Relaxed point defects in ZnIn2SnAs4 (I-42m)

Each is one defect in a periodic cell, named by the atoms that it adds and removes. Nearby atoms may have rearranged, and its site needn't be the most stable one. Unless it was free, the lattice is the bulk crystal's, which may come from another functional.

One In vacancy (As24In11Sn6Zn6, charge -3), loosely relaxed in r2SCAN+rVV10:
47
Lattice="2.9777 -8.9332 -5.9819 2.9777 8.9332 -5.9819 8.9332 -2.9777 5.9819" pbc="T T T"
In 5.967 -2.969 -8.96
As 4.696 1.765 -7.629
As 4.413 -4.4 -7.377
As 7.515 -1.517 -7.399
Zn 3.088 2.877 -6.116
Zn 8.934 -2.961 -5.974
Sn 5.865 0.049 -6.038
Sn 5.899 -6.037 -5.921
Zn 3.089 -8.811 -5.849
As 7.495 -4.405 -4.569
As 10.397 -1.555 -4.556
As 7.51 1.547 -4.594
As 4.386 4.405 -4.583
As 13.465 -4.363 -4.523
As 4.411 -1.589 -4.545
As 4.219 -7.22 -4.311
In 5.862 -8.852 -3.086
In 8.93 -5.935 -2.983
In 2.965 -0.052 -2.984
In 8.929 -0.008 -3.016
In 5.955 2.976 -3.028
In 5.857 -3.12 -2.92
In 11.997 -2.861 -2.878
As 4.2 -4.76 -1.697
As 7.361 -1.47 -1.458
As 10.498 -10.467 -1.386
As 7.367 -7.387 -1.44
As 10.526 -4.535 -1.402
As 1.382 -1.422 -1.384
As 4.525 1.424 -1.438
As 10.504 1.421 -1.442
As 7.388 4.523 -1.43
Zn 5.827 -5.857 -0.169
Sn 3.038 -3.045 -0.092
Sn 8.928 -2.993 -0.002
Zn 5.953 -0.023 -0.016
Sn 8.97 2.984 0.007
Sn 8.998 -8.825 0.07
Zn 11.813 -6.063 0.136
As 7.341 -4.563 1.395
As 4.505 -1.427 1.429
As 10.521 -1.426 1.399
As 7.389 1.422 1.425
As 10.68 -7.638 1.688
In 9.015 -6.012 2.901
In 5.98 -2.953 2.998
In 8.964 -0.004 2.999

One In vacancy (As24In11Sn6Zn6, charge -1), loosely relaxed in r2SCAN+rVV10:
47
Lattice="2.9777 -8.9332 -5.9819 2.9777 8.9332 -5.9819 8.9332 -2.9777 5.9819" pbc="T T T"
In 6.02 -3.003 -8.936
In 8.9 -0.038 -8.887
As 5.469 2.375 -8.874
As 4.401 -4.4 -7.358
As 7.44 -1.519 -7.305
Sn 5.666 0.243 -6.267
Zn 8.878 -3.02 -5.965
Zn 8.81 3.023 -6.032
Zn 3.017 -2.962 -5.868
Sn 11.839 -0.048 -5.937
Sn 5.854 -5.952 -5.832
As 7.429 1.492 -4.627
As 13.429 -4.503 -4.507
As 7.499 -4.414 -4.467
As 10.368 -1.68 -4.492
As 4.481 -1.496 -4.547
As 4.436 4.349 -4.546
As 4.203 -7.578 -4.432
In 8.843 -0.083 -3.087
In 3.018 -0.057 -2.954
In 5.955 2.865 -2.962
In 11.982 2.881 -3
In 8.942 5.886 -3
In 9.028 -5.885 -2.906
In 5.922 -2.973 -2.917
In 12.316 -2.667 -2.901
As 4.373 -4.642 -1.617
As 10.398 1.392 -1.503
As 10.439 -10.535 -1.386
As 7.392 -7.345 -1.403
As 10.654 -4.408 -1.408
As 1.417 -1.469 -1.414
As 7.363 -1.414 -1.363
As 7.334 4.499 -1.423
As 4.447 1.421 -1.311
Sn 3.013 -3.06 -0.064
Sn 8.946 -2.998 -0.004
Sn 8.884 2.94 0.02
Zn 11.831 5.832 0.013
Zn 5.899 -0.022 0.069
Zn 11.578 0.268 0.266
As 7.406 -4.612 1.405
As 10.596 -7.629 1.538
As 4.478 -1.475 1.464
As 10.459 -1.469 1.512
As 7.35 1.395 1.488
In 8.905 -0.015 3.075

One In vacancy (As24In11Sn6Zn6, charge +1), loosely relaxed in r2SCAN+rVV10:
47
Lattice="2.9777 -8.9332 -5.9819 2.9777 8.9332 -5.9819 8.9332 -2.9777 5.9819" pbc="T T T"
Zn 5.921 0.034 -11.892
In 6.072 -3.005 -8.921
In 8.907 -0.038 -8.907
As 5.827 2.867 -8.945
As 4.422 -4.393 -7.407
As 7.485 -1.52 -7.29
Sn 5.562 0.065 -6.287
Sn 5.962 -5.907 -5.953
Zn 8.819 2.86 -5.988
Sn 5.893 5.885 -6.038
Zn 3.043 -3.013 -5.903
Zn 8.987 -2.951 -5.898
Sn 11.923 -0.061 -5.91
As 7.329 1.41 -4.69
As 4.401 4.315 -4.558
As 7.561 -4.418 -4.511
As 13.52 -4.422 -4.464
As 4.409 -1.557 -4.53
As 4.347 -7.396 -4.443
As 10.481 -1.619 -4.36
In 8.972 -5.986 -2.954
In 5.933 -3.023 -3.038
In 2.983 -0.062 -2.952
In 8.786 -0.081 -3.047
In 5.973 2.876 -2.983
In 11.897 2.935 -2.967
In 8.904 5.921 -2.99
In 12.098 -3.029 -2.721
As 4.427 -4.661 -1.562
As 10.353 1.405 -1.485
As 10.467 -10.518 -1.411
As 7.412 -7.416 -1.373
As 7.289 -1.491 -1.394
As 1.363 -1.418 -1.389
As 4.485 1.401 -1.375
As 7.328 4.528 -1.417
As 10.491 -4.576 -1.305
Sn 8.86 -3.024 0.023
Zn 5.912 -0.023 0.033
Sn 8.899 3.021 0.051
Zn 11.534 0.24 0.254
As 7.304 -4.624 1.415
As 4.46 -1.478 1.415
As 7.379 1.393 1.448
As 10.593 -7.456 1.504
As 10.431 -1.512 1.482
In 8.926 -0.008 3.038

One In vacancy (As24In11Sn6Zn6, charge -2, atomic moments summing to 0.6 μB), loosely relaxed in r2SCAN+rVV10:
47
Lattice="2.9777 -8.9332 -5.9819 2.9777 8.9332 -5.9819 8.9332 -2.9777 5.9819" pbc="T T T"
In 5.983 -2.958 -8.968
As 4.715 1.751 -7.609
As 4.414 -4.382 -7.402
As 7.51 -1.52 -7.379
Zn 3.098 2.89 -6.107
Zn 8.951 -2.963 -5.965
Sn 5.873 0.048 -6.009
Zn 3.009 -8.875 -5.903
Sn 5.911 -5.975 -5.937
As 7.505 1.563 -4.58
As 4.39 4.403 -4.577
As 7.496 -4.385 -4.546
As 13.45 -4.377 -4.518
As 4.412 -1.585 -4.534
As 10.403 -1.554 -4.547
As 4.234 -7.315 -4.424
In 5.88 -8.841 -2.996
In 8.943 -5.931 -2.991
In 2.97 -0.034 -2.988
In 8.92 -0.011 -3.022
In 5.944 2.973 -3.008
In 5.86 -3.1 -2.898
In 12.007 -2.853 -2.869
As 4.2 -4.73 -1.667
As 10.498 -10.469 -1.418
As 7.386 -7.347 -1.406
As 10.52 -4.52 -1.41
As 7.36 -1.458 -1.442
As 1.414 -1.43 -1.389
As 4.511 1.424 -1.416
As 10.497 1.404 -1.439
As 7.383 4.522 -1.429
Zn 5.828 -5.836 -0.128
Sn 3.042 -3.033 -0.047
Sn 8.937 -2.981 0.002
Zn 5.955 -0.011 -0.004
Sn 8.966 2.983 0.002
Sn 9.003 -8.855 0.061
Zn 11.854 -6.02 0.082
As 7.365 -4.559 1.41
As 4.499 -1.396 1.446
As 10.533 -1.42 1.395
As 7.395 1.425 1.426
As 10.713 -7.591 1.621
In 9.015 -6.024 2.952
In 5.967 -2.961 3.001
In 8.974 0.001 2.984

One In vacancy (As24In11Sn6Zn6, atomic moments summing to 0.6 μB), relaxed in r2SCAN+rVV10:
47
Lattice="2.9777 -8.9332 -5.9819 2.9777 8.9332 -5.9819 8.9332 -2.9777 5.9819" pbc="T T T"
In 6.032 -2.986 -8.951
In 8.888 -0.051 -8.9
As 5.774 2.804 -8.92
As 4.409 -4.394 -7.404
As 7.441 -1.518 -7.295
Sn 5.604 0.173 -6.245
Zn 8.832 2.866 -5.986
Sn 5.899 5.868 -6.044
Sn 5.934 -5.922 -5.944
Zn 2.997 -2.987 -5.925
Zn 8.943 -2.962 -5.932
Zn 14.809 -2.995 -5.893
Sn 11.879 -0.079 -5.909
As 4.415 -1.544 -4.558
As 7.394 1.426 -4.617
As 7.541 -4.43 -4.514
As 4.406 4.31 -4.547
As 4.311 -7.425 -4.444
As 13.44 -4.412 -4.437
As 10.451 -1.677 -4.401
In 8.837 -0.109 -3.056
In 5.924 -3.01 -3.039
In 2.987 -0.073 -2.961
In 5.982 2.876 -2.966
In 11.91 2.915 -2.966
In 8.91 5.906 -2.99
In 8.992 -5.959 -2.942
In 12.259 -2.767 -2.649
As 4.424 -4.674 -1.577
As 10.369 1.393 -1.473
As 10.459 -10.522 -1.405
As 7.41 -7.412 -1.397
As 10.549 -4.506 -1.391
As 7.311 -1.494 -1.395
As 1.365 -1.426 -1.387
As 4.477 1.394 -1.369
As 7.333 4.517 -1.41
Sn 8.892 -3.049 -0.003
Zn 5.911 -0.042 0.032
Sn 8.908 3.004 0.056
Zn 11.568 0.211 0.24
As 7.332 -4.623 1.412
As 4.457 -1.49 1.419
As 7.364 1.386 1.446
As 10.585 -7.489 1.497
As 10.431 -1.515 1.482
In 8.916 -0.014 3.038
